Relaxed structures: IrGaO4

One point defect at a time was put into IrGaO4: Ir vacancy; O interstitial. The perfect cell has 24 atoms. Its lattice was held, and the atoms relaxed.

IrGaO4 (I41md), relaxed in r2SCAN+D3(BJ):
{"group": "I4_1md", "cell": {"a": 6.319, "c": 6.133}, "sites": [["Ga", "4a", 0, 0, 0.4993], ["Ir", "4a", 0, 0, 0.9857], ["O", "8b", 0, 0.1958, 0.7406], ["O", "8b", 0, 0.1962, 0.2376]]}

A neutral Ir vacancy in IrGaO4 (I41md), 24-atom cell, relaxed in r2SCAN:
23
Lattice="0 0 6.1431 -6.3344 0 0 0 -6.3344 0" pbc="T T T"
O -4.39 0 1.347
O -1.944 0 1.347
O -5.103 -3.167 1.491
Ga -3.167 -3.167 1.517
O -1.232 -3.167 1.491
Ir 0 -3.167 2.921
O -3.167 -4.415 2.995
O -3.167 -1.92 2.995
Ga -3.167 0 3.008
O 0 -4.909 3.176
O 0 -1.425 3.176
O -5.02 -3.167 4.495
Ir -3.167 -3.167 4.503
O -1.314 -3.167 4.495
O -4.393 0 4.589
O -1.941 0 4.589
Ga 0 0 4.818
O 0 -4.951 5.994
O 0 -1.383 5.994
O -3.167 -4.393 6.058
Ga 0 -3.167 6.097
O -3.167 -1.941 6.058
Ir -3.167 0 6.106

A neutral Ir vacancy in IrGaO4 (I41md), 24-atom cell, relaxed in PBEsol:
23
Lattice="0 0 6.1532 -6.3288 0 0 0 -6.3288 0" pbc="T T T"
O -4.395 0 1.331
O -1.934 0 1.331
O -5.101 -3.164 1.511
Ga -3.164 -3.164 1.521
O -1.227 -3.164 1.511
O -3.164 -4.408 3.01
Ir 0 -3.164 2.952
O -3.164 -1.921 3.01
Ga -3.164 0 2.998
O 0 -4.923 3.181
O 0 -1.405 3.181
O -5.024 -3.164 4.5
Ir -3.164 -3.164 4.516
O -1.305 -3.164 4.5
O -4.385 0 4.597
O -1.943 0 4.597
Ga 0 0 4.796
O 0 -4.956 6.008
O 0 -1.373 6.008
O -3.164 -4.386 6.06
Ga 0 -3.164 6.122
O -3.164 -1.943 6.06
Ir -3.164 0 6.105

A neutral Ir vacancy in IrGaO4 (I41md), 24-atom cell, relaxed in r2SCAN+D3(BJ):
23
Lattice="0 0 6.1332 -6.3193 0 0 0 -6.3193 0" pbc="T T T"
O -4.385 0 1.346
O -1.935 0 1.346
O -5.089 -3.16 1.487
Ga -3.16 -3.16 1.514
O -1.23 -3.16 1.487
Ir 0 -3.16 2.916
O -3.16 -4.405 2.989
O -3.16 -1.914 2.989
Ga -3.16 0 3.003
O 0 -4.903 3.167
O 0 -1.416 3.167
O -5.012 -3.16 4.488
Ir -3.16 -3.16 4.497
O -1.308 -3.16 4.488
O -4.384 0 4.582
O -1.936 0 4.582
Ga 0 0 4.805
O 0 -4.943 5.99
O -3.16 -4.382 6.049
O -3.16 -1.937 6.049
O 0 -1.376 5.99
Ga 0 -3.16 6.087
Ir -3.16 0 6.098

A neutral O interstitial in IrGaO4 (I41md), 24-atom cell, relaxed in r2SCAN:
25
Lattice="0 0 6.1431 -6.3344 0 0 0 -6.3344 0" pbc="T T T"
O -4.897 -2.738 0.972
Ga -3.005 -3.181 1.542
O -1.165 -3.218 1.52
O -4.438 -0.052 1.477
Ir -0.035 -0.064 1.487
O -1.953 -0.034 1.494
O -5.032 -3.802 1.877
O -3.205 -1.975 3.01
O -6.322 -1.331 3.026
O -0.098 -5.211 3.087
O -3.073 -4.44 3.065
Ir -0.033 -3.278 3.106
Ga -3.203 -0.045 3.084
Ir -3.204 -3.192 4.544
O -5.126 -3.238 4.581
O -1.312 -3.151 4.583
O -4.43 -0.028 4.576
O -1.964 -0.005 4.565
Ga -0.032 -0.043 4.638
O -3.079 -1.907 6.041
O -0.026 -5.122 6.131
O -3.159 -4.419 6.11
Ga -0.116 -3.198 6.098
O -0.128 -1.246 6.09
Ir -3.175 -0.012 6.074

A neutral O interstitial in IrGaO4 (I41md), 24-atom cell, relaxed in PBEsol:
25
Lattice="0 0 6.1532 -6.3288 0 0 0 -6.3288 0" pbc="T T T"
O -4.887 -2.743 0.977
Ga -2.992 -3.168 1.54
O -1.153 -3.216 1.53
O -4.432 -0.054 1.473
Ir -0.035 -0.067 1.493
O -1.955 -0.034 1.49
O -5.035 -3.804 1.883
O -3.208 -1.974 3.023
O -6.315 -1.328 3.027
O -0.099 -5.212 3.085
O -3.077 -4.426 3.071
Ir -0.031 -3.278 3.111
Ga -3.201 -0.041 3.088
O -1.966 -6.328 4.578
O -5.123 -3.238 4.586
Ir -3.203 -3.187 4.552
O -1.309 -3.143 4.582
O -4.422 -0.023 4.591
Ga -0.033 -0.049 4.646
O -3.081 -1.907 6.045
O -0.027 -5.126 6.148
O -3.153 -4.41 6.112
Ga -0.119 -3.201 6.104
O -0.125 -1.247 6.11
Ir -3.173 -0.009 6.085

A neutral O interstitial in IrGaO4 (I41md), 24-atom cell, relaxed in r2SCAN+D3(BJ):
25
Lattice="0 0 6.1332 -6.3193 0 0 0 -6.3193 0" pbc="T T T"
O -4.887 -2.722 0.972
Ga -3 -3.176 1.541
O -1.163 -3.21 1.518
O -4.427 -0.052 1.476
Ir -0.035 -0.064 1.485
O -1.95 -0.034 1.493
O -5.017 -3.795 1.869
O -3.199 -1.97 3.005
O -6.307 -1.327 3.023
O -0.097 -5.198 3.081
O -3.064 -4.432 3.06
Ir -0.032 -3.27 3.1
Ga -3.196 -0.046 3.079
Ir -3.195 -3.185 4.537
O -5.114 -3.231 4.575
O -1.307 -3.143 4.575
O -4.421 -0.029 4.568
O -1.958 -0.005 4.556
Ga -0.032 -0.043 4.63
O -3.069 -1.904 6.032
O -0.026 -5.11 6.119
O -3.152 -4.408 6.102
Ga -0.116 -3.191 6.089
O -0.13 -1.244 6.08
Ir -3.168 -0.012 6.064
